Relaxed structures: Ta5C3P2

A uniaxial stress strained Ta5C3P2 along [0001]. Positive strain is tensile. Indices refer to the conventional cell of the ordered crystal (R-3m). The atoms and the rest of the lattice relaxed, so that the only stress is the imposed one.

Ta5C3P2 (R-3m), -3% uniaxial strain along [0001], relaxed in r2SCAN:
{"group": "R-3m", "cell": {"a": 3.268, "c": 41.473}, "sites": [["C", "3b", 0, 0, 0.5], ["C", "6c", 0, 0, 0.363], ["P", "6c", 0, 0, 0.0985], ["Ta", "3a", 0, 0, 0], ["Ta", "6c", 0, 0, 0.194], ["Ta", "6c", 0, 0, 0.275]]}

Ta5C3P2 (R-3m), -3% uniaxial strain along [0001], relaxed in PBEsol:
{"group": "R-3m", "cell": {"a": 3.24, "c": 41.502}, "sites": [["C", "3b", 0, 0, 0.5], ["C", "6c", 0, 0, 0.3629], ["P", "6c", 0, 0, 0.0985], ["Ta", "3a", 0, 0, 0], ["Ta", "6c", 0, 0, 0.1941], ["Ta", "6c", 0, 0, 0.2752]]}

Ta5C3P2 (R-3m), -1.5% uniaxial strain along [0001], relaxed in r2SCAN:
{"group": "R-3m", "cell": {"a": 3.25, "c": 42.114}, "sites": [["C", "3b", 0, 0, 0.5], ["C", "6c", 0, 0, 0.3629], ["P", "6c", 0, 0, 0.0985], ["Ta", "3a", 0, 0, 0], ["Ta", "6c", 0, 0, 0.1941], ["Ta", "6c", 0, 0, 0.275]]}

Ta5C3P2 (R-3m), -1.5% uniaxial strain along [0001], relaxed in PBEsol:
{"group": "R-3m", "cell": {"a": 3.222, "c": 42.144}, "sites": [["C", "3b", 0, 0, 0.5], ["C", "6c", 0, 0, 0.3629], ["P", "6c", 0, 0, 0.0985], ["Ta", "3a", 0, 0, 0], ["Ta", "6c", 0, 0, 0.1941], ["Ta", "6c", 0, 0, 0.2751]]}

Ta5C3P2 (R-3m), +1.5% uniaxial strain along [0001], relaxed in r2SCAN:
{"group": "R-3m", "cell": {"a": 3.216, "c": 43.397}, "sites": [["C", "3b", 0, 0, 0.5], ["C", "6c", 0, 0, 0.3628], ["P", "6c", 0, 0, 0.0986], ["Ta", "3a", 0, 0, 0], ["Ta", "6c", 0, 0, 0.1941], ["Ta", "6c", 0, 0, 0.2751]]}

Ta5C3P2 (R-3m), +1.5% uniaxial strain along [0001], relaxed in PBEsol:
{"group": "R-3m", "cell": {"a": 3.188, "c": 43.427}, "sites": [["C", "3b", 0, 0, 0.5], ["C", "6c", 0, 0, 0.3627], ["P", "6c", 0, 0, 0.0985], ["Ta", "3a", 0, 0, 0], ["Ta", "6c", 0, 0, 0.1941], ["Ta", "6c", 0, 0, 0.2753]]}

Ta5C3P2 (R-3m), +3% uniaxial strain along [0001], relaxed in r2SCAN:
{"group": "R-3m", "cell": {"a": 3.201, "c": 44.038}, "sites": [["C", "3b", 0, 0, 0.5], ["C", "6c", 0, 0, 0.3627], ["P", "6c", 0, 0, 0.0986], ["Ta", "3a", 0, 0, 0], ["Ta", "6c", 0, 0, 0.1941], ["Ta", "6c", 0, 0, 0.2752]]}

Ta5C3P2 (R-3m), +3% uniaxial strain along [0001], relaxed in PBEsol:
{"group": "R-3m", "cell": {"a": 3.173, "c": 44.069}, "sites": [["C", "3b", 0, 0, 0.5], ["C", "6c", 0, 0, 0.3626], ["P", "6c", 0, 0, 0.0985], ["Ta", "3a", 0, 0, 0], ["Ta", "6c", 0, 0, 0.1941], ["Ta", "6c", 0, 0, 0.2754]]}

Ta5C3P2 (R-3m), +3% uniaxial strain along [0001], other dimensions held, relaxed in r2SCAN:
{"group": "R-3m", "cell": {"a": 3.232, "c": 44.038}, "sites": [["C", "3b", 0, 0, 0.5], ["C", "6c", 0, 0, 0.3627], ["P", "6c", 0, 0, 0.0985], ["Ta", "3a", 0, 0, 0], ["Ta", "6c", 0, 0, 0.194], ["Ta", "6c", 0, 0, 0.2753]]}

Ta5C3P2 (R-3m), +3% uniaxial strain along [0001], other dimensions held, relaxed in PBEsol:
{"group": "R-3m", "cell": {"a": 3.205, "c": 44.069}, "sites": [["C", "3b", 0, 0, 0.5], ["C", "6c", 0, 0, 0.3627], ["P", "6c", 0, 0, 0.0985], ["Ta", "3a", 0, 0, 0], ["Ta", "6c", 0, 0, 0.194], ["Ta", "6c", 0, 0, 0.2755]]}
